Relaxed surfaces of Li5AlCl8 (Cmmm)

Miller indices refer to the conventional cell with roughly a = 7.3 Å, b = 10.3 Å, c = 7.3 Å. A slab's termination, or an adsorbate's site, needn't be the most stable one. Unless it was free, the lattice is the bulk crystal's, which may come from another functional.

A (010) slab (4 Al, 32 Cl and 20 Li atoms), relaxed in r2SCAN+rVV10 with the first 15 atoms held:
56
Lattice="7.1657 0 0 0 7.1539 0 0 0 31.8607" pbc="T T F"
Cl 3.583 0 12.422
Li 0 0 14.761
Al 3.583 0 14.761
Cl 1.941 1.647 14.761
Cl 5.225 1.647 14.761
Cl 1.941 5.507 14.761
Cl 5.225 5.507 14.761
Cl 3.583 0 17.1
Cl 0 0 17.278
Li 1.676 1.788 17.278
Li 5.489 1.788 17.278
Cl 0 3.577 17.279
Li 1.676 5.365 17.278
Li 5.489 5.365 17.278
Cl 3.583 3.577 17.457
Cl 3.583 0 6.832
Cl 0 0 6.995
Cl 0 3.577 7.138
Li 1.744 1.618 7.293
Li 5.422 1.618 7.293
Li 1.744 5.536 7.293
Li 5.422 5.536 7.293
Cl 3.583 3.577 7.359
Li 0 3.577 9.641
Cl 1.938 1.929 9.725
Cl 5.228 1.929 9.725
Al 3.583 3.577 9.705
Cl 1.938 5.225 9.725
Cl 5.228 5.225 9.725
Cl 3.583 3.577 12.052
Cl 0 0 12.247
Li 1.673 1.794 12.247
Li 5.493 1.794 12.247
Cl 0 3.577 12.224
Li 1.673 5.36 12.247
Li 5.493 5.36 12.247
Cl 1.934 1.936 19.8
Cl 5.231 1.936 19.8
Li 0 3.577 19.788
Al 3.583 3.577 19.796
Cl 1.934 5.218 19.8
Cl 5.231 5.218 19.8
Cl 3.583 3.577 22.145
Cl 0 0 22.277
Cl 3.583 0 22.294
Cl 0 3.577 22.341
Li 1.667 1.817 22.359
Li 5.499 1.817 22.359
Li 1.667 5.337 22.359
Li 5.499 5.337 22.359
Al 3.583 0 24.531
Li 0 0 24.699
Cl 1.982 1.578 24.866
Cl 5.184 1.578 24.866
Cl 1.982 5.576 24.866
Cl 5.184 5.576 24.866

A (101) slab (7 Al, 56 Cl and 35 Li atoms), relaxed in r2SCAN+rVV10 with the first 42 atoms held:
98
Lattice="10.0698 0 0 0 10.1255 0 0 0 29.6592" pbc="T T F"
Cl 0 7.588 12.093
Li 2.517 2.45 12.217
Li 7.552 2.45 12.217
Li 0 0 12.298
Cl 2.517 0 12.298
Cl 7.553 0 12.298
Cl 5.035 2.737 12.304
Cl 2.696 5.063 12.298
Al 5.035 5.063 12.298
Cl 7.374 5.063 12.298
Cl 5.035 7.389 12.293
Li 2.517 7.676 12.38
Li 7.552 7.676 12.38
Cl 0 2.537 12.504
Cl 5.035 5.061 14.624
Li 2.517 10.048 14.748
Li 7.552 10.048 14.748
Cl 0 0.21 14.835
Al 0 2.536 14.83
Cl 2.339 2.536 14.83
Cl 7.731 2.536 14.83
Cl 0 4.861 14.824
Cl 2.518 7.598 14.83
Li 5.035 7.598 14.83
Cl 7.552 7.598 14.83
Li 2.517 5.148 14.911
Li 7.552 5.148 14.911
Cl 5.035 0.01 15.035
Cl 0 2.534 17.155
Li 2.517 7.521 17.28
Li 7.552 7.521 17.28
Cl 2.696 0.008 17.361
Al 5.035 0.008 17.361
Cl 7.374 0.008 17.361
Cl 5.035 2.334 17.355
Li 2.517 2.621 17.442
Li 7.552 2.621 17.442
Li 0 5.071 17.361
Cl 2.517 5.071 17.361
Cl 7.553 5.071 17.361
Cl 5.035 7.808 17.367
Cl 0 7.608 17.567
Cl 0 2.582 6.819
Cl 5.035 7.926 6.851
Cl 5.035 2.15 7.039
Cl 2.49 5.066 7.202
Cl 7.58 5.066 7.202
Cl 2.747 10.065 7.24
Cl 7.323 10.065 7.24
Li 2.253 2.608 7.334
Li 7.817 2.608 7.334
Li 0 4.878 7.306
Li 2.594 7.434 7.315
Li 7.476 7.434 7.315
Cl 0 7.575 7.441
Al 5.035 10.078 7.51
Li 2.521 4.957 9.592
Li 7.549 4.957 9.592
Cl 5.035 10.052 9.72
Li 2.456 0.088 9.82
Li 7.613 0.088 9.82
Cl 2.564 2.513 9.755
Cl 7.505 2.513 9.755
Li 5.035 2.58 9.763
Cl 0 5.253 9.8
Al 0 7.566 9.763
Cl 2.352 7.582 9.783
Cl 7.718 7.582 9.783
Cl 0 9.902 9.761
Cl 5.035 5.068 9.963
Cl 5.035 0.003 19.696
Li 2.456 4.984 19.839
Li 7.613 4.984 19.839
Li 5.035 2.491 19.896
Cl 2.564 2.558 19.904
Cl 7.505 2.558 19.904
Cl 5.035 5.145 19.94
Cl 0 5.294 19.898
Al 0 7.631 19.896
Cl 2.352 7.615 19.876
Cl 7.718 7.615 19.876
Cl 0 9.944 19.859
Li 2.521 0.114 20.067
Li 7.549 0.114 20.067
Al 5.035 5.118 22.149
Cl 0 7.622 22.218
Li 2.253 2.463 22.326
Li 7.817 2.463 22.326
Li 2.594 7.762 22.345
Li 7.476 7.762 22.345
Li 0 0.194 22.353
Cl 2.747 5.132 22.419
Cl 7.323 5.132 22.419
Cl 2.49 0.005 22.458
Cl 7.58 0.005 22.458
Cl 5.035 2.921 22.62
Cl 0 2.489 22.841
Cl 5.035 7.27 22.808
